Relaxed structures: amorphous As30Te26S24Se20

A learned potential made each cell by melting and quenching, and DFT then relaxed it at 0 K.

A cell of the glass, with its volume free (30 As, 24 S, 20 Se and 26 Te atoms), relaxed in r2SCAN+rVV10:
100
Lattice="14.4086 0 0 0 14.4086 0 0 0 14.4086" pbc="T T T"
S 6.6 3.433 0.032
Se 9.084 8.706 -0.001
Te 6.638 14.015 0.233
As 1.054 14.278 0.163
S 0.556 12.14 0.254
Te 9.331 0.553 0.467
As 4.12 6.603 0.454
Se 9.885 4.342 0.799
Se 3.102 8.778 0.752
S 6.308 7.012 0.941
Se 10.308 12.64 1.028
Te 13.906 3.086 1.086
As 13.997 6.416 1.606
Se 6.999 10.802 1.919
Te 13.75 9.015 2.013
As 8.434 8.937 2.343
Te 13.218 12.678 2.359
Te 3.085 3.517 2.602
S 9.1 5.273 2.632
Se 10.469 10.063 3.048
Te 11.149 2.268 3.061
As 10.759 6.79 3.143
Te 8.452 1.377 3.167
Te 0.768 1.968 3.221
S 12.667 5.554 3.226
As 9.709 12.356 3.377
Te 4.202 7.156 3.645
Se 4.037 11.475 3.644
Se 1.258 9.192 3.709
Se 4.954 0.228 3.938
Te 1.983 5.578 4.102
As 6.44 11.474 4.159
Se 0.65 12.778 4.166
S 11.557 13.045 4.372
Te 5.181 2.719 4.781
Te 6.146 5.644 4.774
As 0.016 10.688 5.184
S 11.621 2.743 5.347
S 10.206 6.601 5.34
S 6.651 9.485 5.263
As 3.632 13.115 5.372
As 13.384 1.283 5.531
Te 7.973 2.605 5.865
As 12.086 7.507 6.247
As 4.726 9.94 6.426
S 0.417 2.642 6.598
S 1.533 10.828 6.831
Te 8.137 0.059 6.862
S 5.086 12.178 6.887
Se 2.679 6.869 7.337
Se 11.199 9.49 7.291
As 3.726 4.622 7.427
Se 13.139 14.298 7.519
Se 12.043 5.791 7.967
As 9.004 8.786 7.985
S 5.148 2.01 8.304
Se 2.3 0.189 8.447
S 5.638 5.434 8.397
S 5.495 8.955 8.357
As 0.394 9.559 8.392
Se 8.332 11.066 8.364
As 0.216 1.437 8.586
Te 10.973 2.789 8.923
S 2.385 3.899 9.126
S 7.908 0.356 9.229
As 6.549 3.591 9.346
As 3.753 7.771 9.279
S 13.646 11.297 9.29
As 14.028 6.124 9.406
As 3.421 1.933 9.729
S 8.521 5.777 9.776
Se 2.207 9.55 9.951
Te 10.22 0.427 10.081
S 5.282 11.912 10.171
As 7.052 10.571 10.453
Te 9.358 8.122 10.564
As 10.297 4.736 10.674
S 13.123 7.825 10.666
Te 10.603 10.947 10.772
Se 13.747 4.296 10.966
Se 13.547 14.052 10.969
S 5.414 4.018 11.261
As 14.337 11.828 11.383
As 5.775 13.412 11.798
Te 1.328 5.542 12.01
Se 9.259 3.114 12.184
Te 8.388 12.188 12.219
As 5.921 2.234 12.626
S 4.238 6.957 12.555
As 14.344 7.77 12.564
As 2.56 14.374 12.573
As 3.8 9.188 12.86
Te 12.35 10.835 12.904
S 5.934 9.864 13.235
Te 13.468 1.099 13.344
As 7.068 7.846 13.374
As 8.175 4.805 13.522
Te 3.505 2.152 13.686
Te 4.082 12.526 13.673
Te 12.401 6.579 13.926

A cell of the glass, with its volume free (30 As, 24 S, 20 Se and 26 Te atoms), relaxed in r2SCAN+rVV10:
100
Lattice="14.4093 0 0 0 14.4093 0 0 0 14.4093" pbc="T T T"
Te 3.868 0.095 0.216
Te 7.028 3.136 0.244
S 0.01 4.768 0.169
S 10.224 7.715 0.209
S 3.114 5.626 0.477
As 12.112 6.496 0.686
Te 9.363 1.931 0.982
As 1.926 3.741 1.006
As 11.695 12.923 1.198
Se 6.497 6.839 1.262
Te 4.723 12.077 1.291
S 11.66 10.666 1.489
Se 0.316 1.057 1.656
Se 3.809 8.955 2.014
S 8.054 9.985 2.122
S 11.053 5.157 2.209
Se 9.484 13.09 2.196
S 13.234 7.512 2.382
Te 4.934 2.167 2.632
As 12.906 2.36 2.569
As 8.056 7.788 2.877
S 0.77 10.566 2.894
As 4.843 6.941 3.024
As 9.96 10.85 3.027
S 3.987 12.58 3.541
S 14.061 4.026 3.611
Se 8.286 4.247 3.574
As 12.538 5.817 3.786
As 2.588 9.681 3.948
As 0.696 12.629 3.863
Te 3.029 1.284 4.536
Te 5.907 4.049 4.507
S 6.4 7.822 4.457
S 1.769 7.636 4.604
As 5.719 11.504 4.712
Te 12.589 12.936 4.662
Te 13.223 1.184 4.927
S 7.085 13.33 4.853
Se 10.565 8.112 5.099
Te 10.062 4.147 5.479
Te 2.64 3.769 5.668
Se 1.63 12.2 6.074
S 13.689 9.585 6.151
Te 9.313 6.503 6.639
As 1.247 8.497 6.638
Te 8.203 9.942 6.583
Te 8.79 1.275 6.693
As 12.365 7.918 6.839
S 4.816 11.769 6.769
As 7.499 13.45 7.067
Se 9.483 12.009 7.244
Te 4.005 0.642 7.483
Te 4.335 9.544 7.522
Se 12.739 3.354 7.708
Te 0.381 6.272 7.668
As 14.263 12.559 7.696
S 0.212 0.391 7.856
As 3.719 3.167 8.038
S 5.959 3.709 8.036
S 3.693 6.329 8.092
As 5.899 5.95 8.35
As 12.524 0.992 8.548
S 11.52 8.983 8.66
Te 6.77 9.392 8.881
Te 9.307 1.303 9.402
Te 1.799 11.884 9.465
As 11.157 7.071 9.84
As 13.276 4.103 9.927
Se 1.306 3.782 9.974
As 2.287 5.998 10.001
As 5.394 12.959 10.333
S 12.287 13.11 10.276
Te 3.827 0.583 10.365
Te 8.004 3.644 10.367
Te 0.465 9.669 10.466
Se 13.073 1.815 10.737
Se 8.647 11.663 10.882
Te 6.004 6.219 11.034
Se 9.282 7.915 11.146
Se 4.017 4.73 11.349
As 5.217 9.715 11.64
As 7.581 13.743 11.576
Se 12.658 7.363 11.774
Te 10.081 4.41 12.077
Se 4.272 11.89 12.159
As 12.931 12.387 12.205
S 3.563 8.413 12.555
As 10.919 8.806 12.759
As 1.812 9.837 12.789
Te 10.654 1.834 12.9
Se 0.576 13.58 13.058
As 8.419 10.994 13.201
Se 5.75 1.412 13.278
Se 2.231 2.447 13.341
S 6.722 9.438 13.306
S 11.088 13.137 13.405
As 1.42 6.173 13.463
As 0.029 1.409 13.672
S 7.384 12.968 13.674
Se 0.638 8.358 14.286

A cell of the glass, with its volume free (30 As, 24 S, 20 Se and 26 Te atoms), relaxed in r2SCAN+rVV10:
100
Lattice="14.4035 0 0 0 14.4035 0 0 0 14.4035" pbc="T T T"
Se 6.844 3.094 0.099
Te 12.525 8.898 0.08
Te 5.407 7.905 0.162
As 1.591 7.728 0.602
S 3.216 10.845 0.596
Se 12.979 13.369 0.934
As 0.784 1.257 1.031
S 0.359 5.836 1.001
Te 10.304 2.091 1.132
Te 12.132 4.204 1.173
As 9.785 8.516 1.51
S 2.094 13.864 1.513
S 10.196 11.528 1.6
Se 8.832 6.354 1.878
Te 14.273 9.939 2.138
S 5.248 4.901 2.325
Se 4.372 8.2 2.549
As 8.623 10.336 2.774
As 10.936 5.848 2.949
Te 5.142 13.336 3.121
S 0.985 1.896 3.211
Te 11.956 14.144 3.161
As 6.232 3.228 3.523
Te 7.819 13.583 3.531
As 13.232 2.091 3.867
As 4.417 6.226 3.948
Se 2.01 5.677 3.956
Se 2.341 10.781 4.113
S 13.309 10.268 4.292
As 4.726 10.947 4.256
Se 10.045 4.161 4.381
S 4.435 2.385 4.592
Se 10.079 10.339 4.689
As 1.314 12.911 4.815
As 13.293 8.196 5.302
Te 7.511 8.072 5.472
Se 6.925 4.375 5.559
Se 7.857 0.66 5.696
Te 10.383 0.989 5.951
S 13.517 1.345 5.97
S 13.867 4.995 6.118
As 8.065 10.542 6.054
Te 3.299 13.985 6.222
As 1.57 5.835 6.298
As 4.773 3.71 6.44
S 0.888 8.093 6.447
Te 10.066 5.584 6.57
Te 5.062 8.34 6.734
Se 0.092 12.207 6.796
Te 4.683 11.292 6.868
S 1.906 2.796 7.163
Se 12.117 9.07 7.215
As 14.075 3.149 7.484
Se 5.466 1.905 7.99
S 10.962 3.744 7.965
As 10.985 13.743 8.051
As 1.356 13.828 8.133
Se 8.869 10.547 8.316
As 7.709 12.719 8.296
Se 6.194 5.554 8.496
As 2.04 10.431 8.469
As 13.718 8.071 8.78
S 12.151 0.835 9.304
As 6.91 3.34 9.33
As 2.547 3.479 9.284
S 9.173 14.085 9.331
As 11.826 5.237 9.421
Se 9.858 6.841 9.514
S 3.073 7.422 9.519
S 2.332 12.365 9.583
S 0.183 9.848 9.803
Se 0.579 4.482 9.953
As 3.914 9.502 9.959
As 13.671 13.723 10.047
As 4.643 6.056 10.333
Te 5.893 12.846 10.251
Se 2.632 1.214 10.411
Te 11.56 8.207 10.811
S 5.693 2.875 11.179
S 11.458 4.164 11.338
Te 6.44 7.72 11.421
Te 0.5 0.952 11.742
Te 12.348 12.218 11.752
S 2.884 9.907 11.909
S 7.674 5.669 11.991
Te 7.352 14.032 12.268
As 5.887 4.491 12.808
Te 11.861 6.136 12.904
Se 3.911 13.302 12.903
As 4.534 10.904 13.14
Te 9.008 2.758 13.175
Te 0.62 4.441 13.402
S 0.322 8.901 13.444
Te 11.461 14.288 13.389
Te 3.263 6.472 13.454
As 9.457 11.308 13.877
S 8.753 9.084 13.989
As 1.945 12.536 14.075
Se 7.349 12.43 14.24
Te 2.637 2.805 14.323

A cell of the glass, with its volume free (30 As, 24 S, 20 Se and 26 Te atoms), relaxed in r2SCAN+rVV10:
100
Lattice="14.4444 0 0 0 14.4444 0 0 0 14.4444" pbc="T T T"
Se 9.227 13.161 0.076
S 1.253 5.823 0.262
As 5.13 2.628 0.568
As 2.154 0.633 0.893
Te 8.765 2.485 0.912
Te 5.612 7.991 0.879
As 1.527 11.53 0.991
Te 10.941 5.815 1.151
S 0.279 1.753 1.402
Te 0.161 9.307 1.375
S 5.208 0.735 1.791
As 2.989 5.51 1.754
As 9.178 11.564 1.846
Te 13.224 14.262 1.85
Te 3.944 11.437 2.102
Te 11.201 8.322 2.159
Se 3.359 7.808 2.387
Se 11.457 11.742 2.811
Se 0.543 12.729 2.877
Se 3.375 1.148 2.952
Te 6.731 5.973 3.161
As 14.335 6.039 3.229
Se 8.03 13.155 3.244
S 12.82 4.359 3.441
S 1.742 4.753 3.466
Se 9.254 8.217 3.792
Te 5.248 3.873 4.04
As 5.505 8.071 4.478
As 10.779 12.951 4.855
As 7.67 11.439 4.973
S 9.068 4.975 5.142
As 5.405 14.134 5.212
Se 0.33 1.91 5.316
As 10.491 6.763 5.303
S 11.378 2.216 5.433
Se 0.255 6.98 5.449
S 3.439 13.033 5.447
Te 13.229 9.059 5.458
As 13.117 3.646 5.581
S 12.813 12.614 5.822
S 4.272 6.906 5.935
S 9.726 11.254 5.945
Se 8.203 1.832 5.952
S 1.946 10.294 6.14
S 6.97 8.662 6.229
As 4.118 10.979 6.203
As 6.3 3.215 6.427
S 6.752 12.818 6.544
As 9.876 3.436 6.621
Se 4.744 1.403 6.802
S 9.864 7.781 7.214
Te 2.502 4.36 7.425
As 1.168 2.094 7.576
As 5.501 7.754 7.698
As 11.893 8.612 7.713
As 12.165 12.596 8.009
S 10.675 14.285 7.992
As 1.719 11.204 8.231
Se 7.225 6.14 8.335
Se 12.977 6.554 8.297
S 4.002 11.112 8.487
Se 13.77 3.109 8.778
Se 14.084 13.862 8.889
Se 0.817 9.12 9.024
As 9.22 13.37 9.51
Te 6.077 4.301 9.666
As 1.597 5.445 9.672
As 6.072 14.339 9.688
Se 8.194 1.076 9.825
As 6.828 10.609 9.762
As 12.8 1.181 9.922
Te 2.763 0.185 9.992
S 3.316 6.953 9.958
S 8.874 9.713 10.127
Te 10.532 3.884 10.264
Te 11.515 6.567 10.446
Te 12.276 9.824 10.886
Se 4.788 1.441 10.995
S 5.844 8.922 10.973
As 7.83 7.864 11.182
S 10.623 13.263 11.309
S 2.448 4.227 11.415
As 0.387 9.598 11.371
Te 6.484 12.517 11.605
Te 2.585 12.518 11.675
As 3.502 6.13 12.05
Te 14.23 1.384 12.188
Te 6.085 5.4 12.206
S 0.281 7.525 12.269
As 9.573 11.677 12.595
Te 11.807 4.09 12.734
Te 0.01 13.216 12.803
Se 9.757 6.238 13.337
Te 6.952 1.585 13.387
Te 11.814 10.509 13.517
Te 8.336 8.477 13.779
Te 11.037 1.738 14.038
S 3.08 2.331 14.068
As 1.685 7.932 14.067
Se 4.859 10.39 14.41

A cell of the glass, with its volume free (30 As, 24 S, 20 Se and 26 Te atoms), relaxed in r2SCAN+rVV10:
100
Lattice="14.4432 0 0 0 14.4432 0 0 0 14.4432" pbc="T T T"
As 10.989 1.844 0.108
Te 2.194 8.953 0.645
Se 9.314 3.366 0.965
Te 0.258 1.564 1.065
S 3.712 10.709 1.496
Te 14.182 8.748 1.895
As 11.504 12.398 1.92
Te 13.656 5.583 2.031
Te 10.443 7.668 2.032
As 7.916 8.526 1.962
Te 6.153 13.592 2.086
As 4.351 2.014 2.32
S 12.607 3.298 2.354
Te 7.084 6.088 2.511
Se 9.323 11.556 2.496
Te 4.467 7.028 2.645
Se 2.535 3.511 3.045
As 10.573 4.072 2.965
S 11.426 14.383 2.993
As 9.279 0.767 3.143
Se 4.014 14.265 3.318
Te 0.93 0.869 3.756
Te 6.322 2.89 3.802
Se 1.419 11.654 4.206
S 14.256 13.21 4.254
S 9.989 2.452 4.478
S 12.436 10.371 4.46
S 9.841 7.728 4.702
Te 5.743 10.754 4.723
As 3.665 4.628 4.919
Te 4.063 8.56 4.928
As 9.172 11.776 4.882
S 12.865 5.057 5.017
Se 8.321 14.024 5.062
As 0.072 9.862 5.176
As 8.774 5.885 5.262
S 1.929 5.99 5.501
As 11.503 11.865 5.939
Te 13.34 2.459 6.144
As 5.69 2.104 6.276
As 12.338 6.733 6.326
S 7.133 7.058 6.279
Se 3.424 2.789 6.561
S 6.942 3.765 7.249
Te 7.01 10.568 7.23
As 5.687 5.634 7.264
Te 0.102 0.159 7.402
As 1.098 5.029 7.413
S 10.93 10.166 7.36
S 3.397 10.388 7.424
Se 14.433 10.5 7.52
Te 10.396 5.411 7.559
Se 4.684 13.624 7.56
As 1.719 8.853 7.864
S 9.492 13.049 7.93
S 14.029 6.601 8.007
As 10.721 0.434 8.597
S 9.016 1.877 8.678
Te 12.553 3.255 8.731
As 5.048 9.661 8.782
S 2.668 5.703 8.967
Te 9.315 7.988 9.036
As 10.654 11.539 9.154
As 3.136 12.719 9.205
As 5.342 0.692 9.345
Se 5.996 6.188 9.664
Te 14.424 1.429 9.813
S 1.808 8.921 10.12
Te 8.57 10.393 10.351
Se 4.727 11.374 10.461
Se 7.039 13.839 10.537
S 3.524 0.096 10.565
As 6.717 4.084 10.57
As 1.506 6.685 10.635
S 10.542 14.407 10.848
As 8.629 1.2 10.884
Se 11.943 6.014 11.128
Se 0.442 12.658 11.058
S 4.677 3.108 11.158
Te 9.385 6.315 11.167
Te 3.579 7 12.306
Se 11.52 2.9 12.445
Se 13.697 9.243 12.38
As 1.102 10.808 12.641
S 6.926 4.717 12.745
As 14.302 13.846 13.082
As 5.202 3.343 13.322
As 11.744 5.155 13.37
Se 1.773 0.852 13.586
Te 6.962 10.887 13.794
As 4.354 11.206 13.821
Te 9.136 0.05 13.91
Se 14.072 5.243 13.953
S 11 8.146 14
Se 10.917 12.657 13.99
Te 5.16 13.729 13.971
Te 3.284 5.026 14.147
Se 7.342 8.376 14.074
As 12.483 9.739 14.359
S 0.408 12.057 14.411

A cell of the glass, with its volume free (30 As, 24 S, 20 Se and 26 Te atoms), relaxed in r2SCAN+rVV10:
100
Lattice="14.3072 0 0 0 14.3072 0 0 0 14.3072" pbc="T T T"
Se 13.571 4.87 0.09
S 3.516 5.188 0.197
As 5.319 14.126 0.324
Te 0.962 1.275 0.388
Te 6.956 6.9 0.513
S 11.737 1.973 0.84
Se 5.838 11.817 0.83
Te 10.636 11.958 0.877
Se 6.356 3.119 0.977
S 1.006 8.806 0.954
S 12.189 9.441 0.95
Te 8.739 13.982 1.166
As 3.144 2.258 1.544
As 13.623 2.972 1.634
As 3.865 11.258 2.153
S 9.347 3.945 2.346
S 4.604 9.077 2.264
Se 4.078 0.212 2.433
Te 11.481 0.26 2.587
As 13.732 8.991 2.635
As 7.185 4.531 2.731
Se 10.162 7.382 3.003
Se 0.434 11.054 3.312
Se 7.893 10.188 3.501
Te 2.02 3.349 3.728
Se 12.49 4.918 3.708
Te 13.778 1.04 4.148
As 10.13 5.226 4.067
S 4.846 11.749 4.145
Te 3.846 5.445 4.245
As 5.675 9.599 4.243
Te 2.301 7.763 4.279
As 7.163 1.149 4.407
S 11.45 10.237 4.49
As 12.857 11.93 4.604
S 6.778 3.37 4.688
As 9.012 8.509 4.832
Te 7.019 6.815 5.13
Te 9.633 13.144 5.227
S 2.109 13.276 5.249
Te 12.652 3.131 5.556
S 9.045 1.141 5.678
Te 0.171 6.913 5.818
S 5.639 0.499 6.026
As 4.352 2.327 6.281
Te 1.928 1.039 6.72
S 13.644 11.435 6.706
As 3.491 12.377 6.802
As 12.451 9.556 6.918
Se 11.45 5.942 7.329
S 2.403 10.471 7.376
Te 8.517 11.835 7.413
Te 6.868 8.41 7.559
As 9.538 4.532 7.896
S 1.644 3.551 7.966
Se 5.047 2.632 8.545
Te 0.786 6.919 8.501
S 2.711 13.882 8.487
Te 10.595 10.428 8.733
Se 6.46 6.216 8.796
Se 11.491 0.076 8.966
S 10.827 3.259 9.247
As 12.542 4.799 9.246
As 3.613 9.794 9.161
Se 7.991 1.218 9.326
Te 13.636 9.143 9.399
Te 5.38 11.725 9.489
As 12.56 12.296 9.549
As 3.113 3.685 9.602
As 8.718 6.199 9.635
Se 7.15 9.974 10.002
As 0.359 1.428 10.05
As 9.48 13.95 10.326
As 5.969 0.654 10.767
S 11.602 6.113 10.94
S 2.387 1.946 10.955
Se 2.066 10.365 11.022
S 0.357 13.613 11.009
Te 4.576 6.821 11.33
Se 8.2 4.617 11.35
Se 13.36 2.824 11.567
S 11.832 11.867 11.675
Se 1.128 6.125 11.769
S 5.41 2.393 11.961
S 10.351 0.857 12.082
As 10.491 4.568 12.171
S 7.249 13.671 12.278
Te 10.083 8.673 12.432
Te 6.495 8.46 12.512
As 13.147 13.418 12.747
Te 3.478 13.584 12.791
As 0.853 3.859 12.862
Te 3.78 10.811 12.912
As 8.417 1.071 13.199
As 2.814 6.993 13.3
As 5.641 4.82 13.643
As 13.873 9.692 13.727
Se 8.865 10.258 13.97
Te 10.174 6.453 14.077
Se 0.171 12.001 14.186
